Relaxed structures from a DFT study of the gas-phase reaction RuO4 + Si(OH)(NH2)3 → RuO3(OSi(NH2)3)(OH); second reactant: a molecular model of a silanol on nitride, surface modeled: silicon nitride

They can include metastable forms and fragments. Learned potentials proposed many of the starting structures.

A free molecule (7 H, 3 N, 5 O, 1 Ru and 1 Si atoms, singlet), relaxed in ωB97X-D3(BJ):
17
pbc="F F F"
Ru -0.931 -0.304 2.172
N 1.418 1.213 -0.379
H 2.138 0.822 0.209
H 1.307 2.203 -0.226
Si 0.078 0.281 -0.871
N -0.775 1.14 -2.063
H -1.779 1.11 -2.113
H -0.343 1.514 -2.891
N 0.779 -1.274 -1.216
H 0.168 -1.98 -1.607
H 1.679 -1.306 -1.674
O -1.067 -0.099 0.244
O 0.407 -1.524 1.615
H 0.497 -1.557 0.631
O -2.54 -0.669 2.2
O -0.617 1.312 2.321
O -0.419 -0.882 3.648
